Relaxed structures: P-3m1 BaMg2P2(10-11) on Pm-3m SrZrO3(100)

2 cells of BaMg2P2(10-11) on 4 of SrZrO3(100), with [1-210] along [010]; the film is strained by −2.2% and −4.8% in the plane and +1.4% along its normal. The learned potential PET-MAD placed the film on the substrate, for up to three pairs of terminations. DFT then relaxed up to 6 Å on each side of the interface, with the rest of the substrate held and the rest of the film rigid, and the same atoms of each slab alone.

The interface (14 Ba, 28 Mg, 60 O, 28 P, 20 Sr and 20 Zr atoms), relaxed in r2SCAN+rVV10:
170
Lattice="4.1398 0 0 0 16.5593 0 0 0 56" pbc="T T F"
O 2.052 2.053 6.786
O 2.052 6.193 6.786
O 2.052 10.333 6.786
O 2.052 14.473 6.786
Sr 0.012 0.011 7.097
Sr 0.012 4.151 7.097
Sr 0.012 8.29 7.097
Sr 0.012 12.43 7.097
Zr 2.069 2.069 8.812
Zr 2.069 6.209 8.812
Zr 2.069 10.349 8.812
Zr 2.069 14.488 8.812
O 4.137 2.063 8.869
O 2.067 4.137 8.868
O 4.137 6.203 8.869
O 2.067 8.277 8.868
O 4.137 10.342 8.869
O 2.067 12.416 8.868
O 4.137 14.482 8.869
O 2.067 16.556 8.868
O 2.069 2.069 10.944
O 2.069 6.209 10.944
O 2.069 10.348 10.944
O 2.069 14.488 10.944
Sr 0 4.137 11.004
Sr 0 8.277 11.004
Sr 0 12.417 11.004
Sr 0 16.557 11.004
O 2.07 0 12.999
O 0 2.07 12.999
Zr 2.07 2.07 12.999
O 2.07 4.14 12.999
O 0 6.21 12.999
Zr 2.07 6.21 12.999
O 2.07 8.28 12.999
O 0 10.35 12.999
Zr 2.07 10.35 12.999
O 2.07 12.419 12.999
O 0 14.489 12.999
Zr 2.07 14.489 12.999
Sr 0 0 15.069
O 2.07 2.07 15.069
Sr 0 4.14 15.069
O 2.07 6.21 15.069
Sr 0 8.28 15.069
O 2.07 10.35 15.069
Sr 0 12.419 15.069
O 2.07 14.489 15.069
O 2.07 0 17.139
O 0 2.07 17.139
Zr 2.07 2.07 17.139
O 2.07 4.14 17.139
O 0 6.21 17.139
Zr 2.07 6.21 17.139
O 2.07 8.28 17.139
O 0 10.35 17.139
Zr 2.07 10.35 17.139
O 2.07 12.419 17.139
O 0 14.489 17.139
Zr 2.07 14.489 17.139
Sr 0 0 19.209
O 2.07 2.07 19.209
Sr 0 4.14 19.209
O 2.07 6.21 19.209
Sr 0 8.28 19.209
O 2.07 10.35 19.209
Sr 0 12.419 19.209
O 2.07 14.489 19.209
O 2.148 8.271 21.088
O 1.999 16.551 21.088
O 4.1 6.071 21.193
O 0.041 14.355 21.195
Zr 2.113 2.043 21.276
O 0.039 2.138 21.258
Zr 2.028 6.213 21.268
Zr 2.027 10.322 21.276
O 4.102 10.422 21.255
Zr 2.112 14.492 21.268
O 2.074 4.126 21.537
O 2.068 12.406 21.537
O 2.262 1.771 23.334
Sr 4.131 4.05 23.262
O 1.796 6.554 23.312
O 1.877 10.052 23.333
Sr 0.007 12.323 23.262
O 2.342 14.838 23.313
Sr 0.215 0.087 23.39
Sr 3.918 8.363 23.4
O 0.197 2.043 25.115
O 3.943 10.326 25.113
O 2.187 4.143 25.166
O 1.955 12.422 25.163
O 3.861 6.129 25.288
Zr 1.743 6.263 25.306
O 0.279 14.406 25.297
Zr 2.396 14.543 25.306
Zr 2.271 2.074 25.395
Zr 1.867 10.355 25.396
O 1.915 8.271 25.616
O 2.231 16.55 25.621
Mg 3.46 4.586 26.911
Mg 0.674 12.869 26.911
Ba 3.478 8.178 27.801
Ba 0.648 16.458 27.79
P 1.401 5.771 27.98
P 2.731 14.05 27.981
P 2.939 2.349 28.149
P 1.194 10.628 28.147
Mg 0.977 3.532 29.114
Mg 3.155 11.813 29.114
Mg 1.124 6.284 30.474
Mg 3.006 14.565 30.474
P 3.177 7.522 31.25
P 0.953 15.802 31.251
Ba 3.048 1.591 31.421
Ba 1.082 9.872 31.423
P 1.007 3.98 31.666
P 3.124 12.259 31.665
Mg 3.1 5.241 32.47
Mg 1.03 13.521 32.47
Mg 3.1 7.947 33.861
Mg 1.03 16.227 33.861
P 3.101 0.894 34.689
P 1.031 9.174 34.689
Ba 1.03 3.273 34.872
Ba 3.1 11.552 34.872
P 3.1 5.655 35.062
P 1.03 13.934 35.062
Mg 1.03 6.882 35.892
Mg 3.1 15.161 35.892
Mg 3.1 1.308 37.282
Mg 1.03 9.588 37.282
P 1.031 2.535 38.11
P 3.101 10.814 38.11
Ba 3.1 4.913 38.294
Ba 1.03 13.193 38.294
P 1.03 7.295 38.484
P 3.1 15.575 38.484
Mg 1.03 0.243 39.313
Mg 3.1 8.522 39.313
Mg 1.03 2.949 40.703
Mg 3.1 11.229 40.703
P 3.101 4.175 41.531
P 1.031 12.455 41.531
Ba 1.03 6.554 41.715
Ba 3.1 14.833 41.715
P 1.03 0.656 41.905
P 3.1 8.936 41.905
Mg 3.1 1.883 42.734
Mg 1.03 10.163 42.734
Mg 3.1 4.589 44.125
Mg 1.03 12.869 44.125
P 1.03 5.836 44.9
P 3.1 14.116 44.9
Ba 3.1 8.23 45.11
Ba 1.03 16.51 45.11
P 3.099 2.323 45.376
P 1.03 10.603 45.376
Mg 1.03 3.572 46.175
Mg 3.1 11.852 46.175
Mg 1.032 6.355 47.427
Mg 3.102 14.635 47.427
P 3.103 7.556 48.283
P 1.033 15.836 48.283
Ba 3.103 1.589 48.678
Ba 1.033 9.868 48.678
P 1.033 4.024 48.766
P 3.103 12.304 48.766
Mg 3.102 5.279 49.266
Mg 1.032 13.559 49.266

The strained slab of P-3m1 BaMg2P2(10-11) alone (14 Ba, 28 Mg and 28 P atoms), relaxed in r2SCAN+rVV10:
70
Lattice="4.1398 0 0 0 16.5593 0 0 0 35.84" pbc="T T F"
Mg 3.098 4.53 6.952
Mg 1.028 12.809 6.951
P 1.028 5.788 7.454
Ba 3.099 8.222 7.529
P 3.1 14.067 7.453
Ba 1.032 16.501 7.531
P 3.1 2.253 7.936
P 1.027 10.533 7.937
Mg 1.03 3.453 8.79
Mg 3.098 11.732 8.789
Mg 1.026 6.235 10.044
Mg 3.097 14.513 10.044
P 3.096 7.485 10.843
P 1.027 15.764 10.843
Ba 3.097 1.575 11.105
Ba 1.027 9.854 11.106
P 1.026 3.971 11.317
P 3.095 12.251 11.317
Mg 3.096 5.214 12.093
Mg 1.026 13.493 12.093
Mg 3.096 7.92 13.484
Mg 1.026 16.2 13.484
P 3.097 0.867 14.312
P 1.027 9.146 14.312
Ba 1.027 3.245 14.495
Ba 3.096 11.525 14.495
P 3.096 5.627 14.686
P 1.026 13.907 14.686
Mg 1.026 6.854 15.515
Mg 3.096 15.134 15.515
Mg 3.096 1.281 16.905
Mg 1.026 9.561 16.905
P 1.027 2.507 17.733
P 3.097 10.787 17.733
Ba 3.096 4.886 17.917
Ba 1.027 13.165 17.917
P 1.026 7.268 18.107
P 3.096 15.548 18.107
Mg 1.026 0.215 18.936
Mg 3.096 8.495 18.936
Mg 1.026 2.921 20.326
Mg 3.096 11.201 20.326
P 3.097 4.148 21.154
P 1.027 12.428 21.154
Ba 1.027 6.527 21.338
Ba 3.096 14.806 21.338
P 1.026 0.629 21.528
P 3.096 8.909 21.528
Mg 3.096 1.856 22.357
Mg 1.026 10.136 22.357
Mg 3.096 4.562 23.748
Mg 1.026 12.842 23.748
P 1.027 5.809 24.523
P 3.096 14.089 24.523
Ba 3.096 8.203 24.733
Ba 1.026 16.483 24.733
P 3.096 2.296 24.999
P 1.026 10.575 24.999
Mg 1.027 3.545 25.799
Mg 3.097 11.825 25.799
Mg 1.029 6.328 27.05
Mg 3.099 14.607 27.05
P 3.099 7.529 27.907
P 1.029 15.808 27.907
Ba 3.099 1.561 28.3
Ba 1.029 9.841 28.3
P 1.029 3.997 28.389
P 3.099 12.276 28.389
Mg 3.098 5.252 28.889
Mg 1.028 13.531 28.889

The interface (14 Ba, 28 Mg, 60 O, 28 P, 20 Sr and 20 Zr atoms), relaxed in r2SCAN+rVV10:
170
Lattice="4.1398 0 0 0 16.5593 0 0 0 56" pbc="T T F"
O 0.002 2.064 6.769
Zr 2.068 2.065 6.755
O 2.075 4.136 6.768
O 0.002 6.204 6.769
Zr 2.068 6.205 6.755
O 2.075 8.276 6.768
O 0.002 10.344 6.769
Zr 2.068 10.345 6.755
O 2.075 12.415 6.768
O 0.002 14.483 6.769
Zr 2.068 14.485 6.755
O 2.075 16.555 6.768
Sr 4.132 4.134 8.589
Sr 4.132 8.274 8.589
Sr 4.132 12.414 8.589
Sr 4.132 16.554 8.589
O 2.075 2.068 8.709
O 2.075 6.208 8.709
O 2.075 10.348 8.709
O 2.075 14.487 8.709
O 2.084 -0.001 10.797
O 0.004 2.07 10.795
Zr 2.071 2.069 10.8
O 2.084 4.139 10.797
O 0.004 6.21 10.795
Zr 2.071 6.209 10.8
O 2.084 8.279 10.797
O 0.004 10.35 10.795
Zr 2.071 10.349 10.8
O 2.084 12.418 10.797
O 0.004 14.489 10.795
Zr 2.071 14.489 10.8
Sr 0 0 12.846
O 2.07 2.07 12.846
Sr 0 4.14 12.846
O 2.07 6.21 12.846
Sr 0 8.28 12.846
O 2.07 10.35 12.846
Sr 0 12.419 12.846
O 2.07 14.489 12.846
O 2.07 0 14.916
O 0 2.07 14.916
Zr 2.07 2.07 14.916
O 2.07 4.14 14.916
O 0 6.21 14.916
Zr 2.07 6.21 14.916
O 2.07 8.28 14.916
O 0 10.35 14.916
Zr 2.07 10.35 14.916
O 2.07 12.419 14.916
O 0 14.489 14.916
Zr 2.07 14.489 14.916
Sr 0 0 16.986
O 2.07 2.07 16.986
Sr 0 4.14 16.986
O 2.07 6.21 16.986
Sr 0 8.28 16.986
O 2.07 10.35 16.986
Sr 0 12.419 16.986
O 2.07 14.489 16.986
O 2.07 0 19.056
O 0 2.07 19.056
Zr 2.07 2.07 19.056
O 2.07 4.14 19.056
O 0 6.21 19.056
Zr 2.07 6.21 19.056
O 2.07 8.28 19.056
O 0 10.35 19.056
Zr 2.07 10.35 19.056
O 2.07 12.419 19.056
O 0 14.489 19.056
Zr 2.07 14.489 19.056
Sr 4.107 4.168 20.988
Sr 0.034 12.449 20.988
Sr 0.042 0.138 21.135
O 2.177 2.213 21.124
O 1.952 5.932 21.111
Sr 4.099 8.418 21.134
O 1.962 10.492 21.124
O 2.189 14.211 21.111
O 2.038 8.266 22.864
O 2.103 16.546 22.864
O 0.111 2.058 23.134
O 4.009 6.156 23.115
O 4.029 10.338 23.135
O 0.132 14.436 23.114
Zr 1.947 6.215 23.156
Zr 1.956 10.366 23.25
Zr 2.194 14.495 23.156
Zr 2.185 2.087 23.25
O 2.066 4.132 23.545
O 2.075 12.412 23.544
Sr 0.287 0.014 24.949
Sr 3.855 8.293 24.949
Sr 0.016 4.246 25.063
Sr 4.125 12.523 25.062
O 2.379 1.678 25.24
O 1.644 6.456 25.201
O 1.762 9.959 25.24
O 2.498 14.735 25.201
Mg 1.384 6.508 27.145
Mg 2.759 14.787 27.145
Ba 2.883 1.805 27.91
P 3.404 7.713 27.942
Ba 1.26 10.085 27.91
P 0.74 15.993 27.943
P 1.028 4.204 28.133
P 3.117 12.484 28.133
Mg 3.188 5.404 29.106
Mg 0.956 13.683 29.106
Mg 3.175 8.157 30.474
Mg 0.97 16.437 30.474
P 3.055 1.115 31.277
P 1.089 9.394 31.277
Ba 1.022 3.471 31.45
Ba 3.123 11.751 31.451
P 3.105 5.855 31.669
P 1.039 14.135 31.669
Mg 1.037 7.112 32.487
Mg 3.107 15.392 32.487
Mg 3.107 1.539 33.878
Mg 1.037 9.818 33.878
P 1.038 2.765 34.706
P 3.108 11.045 34.706
Ba 3.107 5.144 34.889
Ba 1.038 13.423 34.889
P 1.037 7.526 35.079
P 3.107 15.806 35.079
Mg 1.037 0.473 35.908
Mg 3.107 8.753 35.908
Mg 1.037 3.179 37.299
Mg 3.107 11.459 37.299
P 3.108 4.406 38.127
P 1.038 12.685 38.127
Ba 1.038 6.784 38.31
Ba 3.107 15.064 38.31
P 1.037 0.887 38.5
P 3.107 9.166 38.5
Mg 3.107 2.114 39.329
Mg 1.037 10.393 39.329
Mg 3.107 4.82 40.72
Mg 1.037 13.1 40.72
P 1.038 6.046 41.548
P 3.108 14.326 41.548
Ba 1.038 0.145 41.731
Ba 3.107 8.425 41.731
P 3.107 2.527 41.922
P 1.037 10.807 41.922
Mg 1.037 3.754 42.751
Mg 3.107 12.034 42.751
Mg 1.037 6.46 44.141
Mg 3.107 14.74 44.141
P 3.107 7.707 44.917
P 1.038 15.987 44.917
Ba 3.107 1.822 45.127
Ba 1.037 10.101 45.127
P 1.037 4.194 45.393
P 3.107 12.474 45.393
Mg 3.107 5.444 46.192
Mg 1.038 13.723 46.192
Mg 3.11 8.226 47.444
Mg 1.04 16.506 47.444
P 3.11 1.147 48.3
P 1.04 9.427 48.3
Ba 1.04 3.46 48.694
Ba 3.11 11.739 48.694
P 3.11 5.895 48.782
P 1.04 14.175 48.782
Mg 1.039 7.15 49.282
Mg 3.109 15.43 49.282
